Relaxed point defects in In2Te5 (Cc)

Each is one defect in a periodic cell, named by the atoms that it adds and removes. Nearby atoms may have rearranged, and its site needn't be the most stable one. Unless it was free, the lattice is the bulk crystal's, which may come from another functional.

One interstitial Al atom (AlIn16Te40, charge +1), loosely relaxed in r2SCAN+rVV10:
57
Lattice="-6.4995 8.3084 0.0331 -10.8324 -8.3084 0.0552 -4.541 0 13.6607" pbc="T T T"
Al -12.983 -5.334 0.279
Te -10.769 3.126 1.014
Te -8.348 -5.183 1.079
Te -6.704 3.203 1.176
In -10.694 -2.003 2.341
In -6.447 -1.927 2.278
In -8.656 6.41 2.336
In -15.191 -1.969 2.404
Te -12.987 -4.966 2.783
Te -8.604 -0.149 2.82
Te -4.325 -0.136 2.844
Te -12.928 -0.314 2.894
Te -17.326 -0.132 2.944
Te -12.929 3.748 3.177
Te -8.862 3.767 3.156
Te -10.185 -4.536 3.337
Te -5.035 3.857 3.383
Te -13.226 -2.696 5.952
Te -8.818 -2.597 5.99
Te -11.039 5.625 5.961
Te -6.779 5.661 5.979
Te -10.986 1.706 6.235
Te -6.651 1.735 6.244
Te -13.155 -6.587 6.27
Te -15.274 1.694 6.273
In -4.482 -0.049 6.738
In -13.119 -0.08 6.807
In -17.463 -0.021 6.837
In -8.793 0 6.846
Te -10.871 -3.25 8.021
Te -15.214 -3.239 8.052
Te -13.075 5.089 8.071
Te -8.753 5.083 8.072
In -13.111 -6.451 9.145
In -10.953 1.9 9.114
In -6.591 1.894 9.132
In -15.256 1.863 9.157
Te -4.451 0.082 9.61
Te -17.433 0.101 9.708
Te -13.085 0.09 9.681
Te -8.78 0.156 9.72
Te -13.178 -3.851 10.084
Te -17.526 -3.821 10.142
Te -8.869 -3.841 10.067
Te -11.064 4.461 10.131
Te -15.372 -5.787 12.646
Te -17.497 2.439 12.643
Te -13.328 2.496 12.629
Te -8.982 2.629 12.769
Te -10.999 -1.802 13.036
Te -15.353 -1.917 13.112
Te -6.701 -1.775 13.056
Te -19.723 -1.814 13.155
In -13.2 -0.088 13.587
In -8.867 -0.04 13.613
In -17.484 -0.117 13.663
In -11.032 8.26 13.681

One interstitial Al atom (AlIn16Te40, charge +2, atomic moments summing to 0.5 μB), loosely relaxed in r2SCAN+rVV10:
57
Lattice="-6.4995 8.3084 0.0331 -10.8324 -8.3084 0.0552 -4.541 0 13.6607" pbc="T T T"
Te -6.556 3.222 1.085
Te -12.795 -5.099 1.178
Te -8.542 -5.044 1.182
Te -10.775 3.286 1.23
In -15.132 -1.866 2.337
In -10.815 -1.872 2.294
In -6.473 -1.847 2.265
In -8.65 6.433 2.284
Te -4.31 -0.106 2.833
Te -17.312 -0.128 2.902
Te -12.984 -0.105 2.855
Te -8.655 -0.112 2.862
Te -10.855 -4.476 3.233
Te -8.754 3.835 3.235
Te -4.401 3.819 3.176
Te -13.06 3.867 3.259
Te -13.075 -2.683 5.918
Te -6.758 5.616 5.87
Al -15.301 -4.302 6.008
Te -8.869 -2.732 5.959
Te -10.981 5.572 5.968
Te -11.036 1.656 6.222
Te -6.599 1.758 6.223
Te -13.26 -6.491 6.256
Te -15.281 1.722 6.258
In -8.838 -0.06 6.715
In -4.48 -0.093 6.732
In -17.442 -0.024 6.762
In -13.193 -0.089 6.854
Te -8.8 5.022 8.009
Te -10.76 -3.286 8.05
Te -13.02 5.042 8.081
Te -15.26 -3.175 8.589
In -13.112 -6.491 9.148
In -10.924 1.832 9.108
In -6.606 1.792 9.119
In -15.257 1.851 9.149
Te -8.763 0.064 9.63
Te -4.429 0.053 9.631
Te -17.443 0.092 9.68
Te -13.094 0.091 9.729
Te -8.776 -3.867 10.1
Te -10.989 4.424 10.094
Te -17.551 -3.914 10.189
Te -13.153 -3.973 10.308
Te -9.019 2.688 12.727
Te -15.454 -5.663 12.776
Te -17.622 2.702 12.77
Te -13.27 2.703 12.795
Te -6.712 -1.695 13.027
Te -19.689 -1.737 13.108
Te -15.377 -1.686 13.065
Te -11.031 -1.68 13.051
In -15.346 -8.287 13.636
In -17.549 0.07 13.622
In -13.202 0.057 13.623
In -8.855 0.082 13.589

One interstitial Cl atom (ClIn16Te40, charge -1), relaxed in r2SCAN+rVV10:
57
Lattice="-6.4995 8.3084 0.0331 -10.8324 -8.3084 0.0552 -4.541 0 13.6607" pbc="T T T"
Te -12.904 -5.05 1.166
Te -8.566 -5.098 1.163
Te -10.719 3.216 1.227
Te -6.384 3.232 1.185
In -10.826 -1.904 2.21
In -8.631 6.415 2.172
In -6.472 -1.911 2.315
In -15.181 -1.741 2.327
Te -12.91 -0.059 2.646
Te -17.428 0 2.579
Te -4.308 -0.153 2.807
Te -8.663 -0.174 2.874
Te -10.938 -4.46 3.222
Te -4.397 3.935 3.167
Te -13.131 3.818 3.288
Te -8.745 3.88 3.25
Cl -15.322 -0.963 4.946
Te -8.897 -2.645 6.011
Te -11.125 5.59 6.04
Te -6.899 5.648 6.073
Te -12.893 -2.739 6.154
Te -6.616 1.717 6.199
Te -13.101 -6.622 6.266
Te -11.006 1.721 6.277
Te -15.266 1.965 6.607
In -4.44 -0.076 6.722
In -17.322 -0.007 6.839
In -13.215 -0.035 6.84
In -8.803 -0.008 6.778
Te -15.127 -3.27 8.094
Te -10.827 -3.244 8.129
Te -8.767 5.052 8.076
Te -13.086 5.071 8.289
In -13.05 -6.466 9.148
In -6.561 1.907 9.084
In -10.94 1.892 9.164
In -15.217 1.921 9.447
Te -4.419 0.111 9.616
Te -8.737 0.156 9.664
Te -17.396 0.094 9.783
Te -13.062 0.087 9.771
Te -17.486 -3.831 10.127
Te -13.211 -3.897 10.157
Te -8.797 -3.799 10.333
Te -11.134 4.402 10.28
Te -15.505 -5.613 12.718
Te -9.005 2.651 12.73
Te -13.329 2.625 12.815
Te -17.65 2.695 12.777
Te -6.776 -1.755 12.912
Te -15.319 -1.753 12.981
Te -19.712 -1.743 12.999
Te -11.042 -1.76 13.087
In -4.573 0.012 13.302
In -17.521 0.003 13.425
In -13.182 0.013 13.641
In -8.883 0.031 13.571

One interstitial Cl atom (ClIn16Te40, charge +1), loosely relaxed in r2SCAN+rVV10:
57
Lattice="-6.4995 8.3084 0.0331 -10.8324 -8.3084 0.0552 -4.541 0 13.6607" pbc="T T T"
Te -6.381 3.43 1.011
Te -8.602 -5.016 1.1
Te -12.893 -4.781 1.113
Te -10.684 3.265 1.255
Cl -4.105 0.839 1.795
In -6.547 -1.987 2.29
In -10.784 -1.764 2.296
In -15.169 -1.656 2.307
In -8.572 6.339 2.337
Te -8.568 -0.062 2.844
Te -17.429 0.014 2.895
Te -12.949 0.004 2.87
Te -4.445 4.047 3.095
Te -10.978 -4.371 3.179
Te -8.663 3.727 3.246
Te -13.187 3.746 3.269
Te -4.357 -0.911 3.762
Te -13.212 -2.692 5.941
Te -8.99 -2.676 5.873
Te -6.653 5.62 5.905
Te -10.97 5.51 5.971
Te -10.962 1.702 6.19
Te -6.525 1.578 6.285
Te -15.316 1.707 6.271
Te -13.195 -6.712 6.369
In -8.79 -0.061 6.698
In -13.123 -0.049 6.769
In -17.445 -0.076 6.854
In -4.423 -0.241 7.06
Te -10.946 -3.225 7.964
Te -15.134 -3.243 8.069
Te -8.524 5.074 8.055
Te -13.246 5.062 8.156
In -10.935 1.94 9.07
In -6.56 1.851 9.141
In -13.061 -6.461 9.24
In -15.259 1.844 9.152
Te -8.788 0.14 9.635
Te -17.396 0.069 9.75
Te -13.058 0.131 9.664
Te -4.418 0.109 9.87
Te -8.864 -3.837 10.046
Te -13.186 -3.844 10.125
Te -11.118 4.502 10.062
Te -17.479 -3.864 10.16
Te -9.072 2.966 12.521
Te -15.511 -5.507 12.713
Te -13.37 2.748 12.731
Te -17.631 2.789 12.759
In -8.854 0.219 12.982
Te -6.74 -1.662 13.088
Te -15.334 -1.59 13.074
Te -10.989 -1.637 13.111
Te -19.722 -1.508 13.095
In -15.438 -8.117 13.634
In -17.489 0.177 13.623
In -13.153 0.156 13.617

One interstitial Cl atom (ClIn16Te40, atomic moments summing to 0.6 μB), loosely relaxed in r2SCAN+rVV10:
57
Lattice="-6.4995 8.3084 0.0331 -10.8324 -8.3084 0.0552 -4.541 0 13.6607" pbc="T T T"
Te -8.659 -5.135 1.238
Te -6.456 3.173 1.237
Te -12.978 -5.08 1.338
Te -10.742 3.191 1.25
In -10.86 -1.919 2.324
In -6.534 -1.934 2.348
In -15.201 -1.932 2.38
In -8.707 6.389 2.352
Te -17.375 -0.167 2.938
Te -13.039 -0.158 2.874
Te -8.71 -0.155 2.889
Te -4.381 -0.158 2.865
Te -13.114 3.78 3.299
Te -8.827 3.806 3.31
Te -4.417 3.821 3.317
Te -11.002 -4.464 3.36
Te -13.202 -2.815 5.915
Te -8.842 -2.518 5.902
Te -6.75 5.448 5.908
Te -11.024 5.582 5.917
Te -6.533 1.707 6.124
Te -11.02 1.781 6.12
Te -13.119 -6.64 6.192
Te -15.292 1.524 6.248
In -17.544 -0.205 6.66
In -12.98 -0.181 6.681
In -8.785 0.12 6.729
In -4.422 -0.121 6.753
Te -10.746 -3.006 8.037
Te -8.734 5.05 8.045
Te -15.12 -3.239 8.052
Te -6.591 -2.942 8.054
In -15.275 1.083 9.023
In -6.435 2.035 8.989
In -11.069 2.151 8.995
In -12.992 -6.405 9.085
Te -17.648 -0.215 9.59
Te -12.83 -0.047 9.616
Te -4.386 0.198 9.627
Te -8.788 0.518 9.591
Te -13.133 -3.841 10.097
Te -8.813 -2.569 10.1
Te -11.139 4.65 10.149
Te -17.553 -3.801 10.169
Cl -15.581 2.867 10.563
Te -15.56 -5.656 12.846
Te -9.058 2.647 12.803
Te -17.843 2.626 12.855
Te -13.192 2.648 12.902
Te -11.091 -1.78 13.134
Te -15.411 -1.731 13.088
Te -6.75 -1.734 13.097
Te -19.775 -1.765 13.157
In -17.592 0.003 13.644
In -8.929 0.023 13.643
In -4.577 0.039 13.615
In -13.226 0.012 13.67
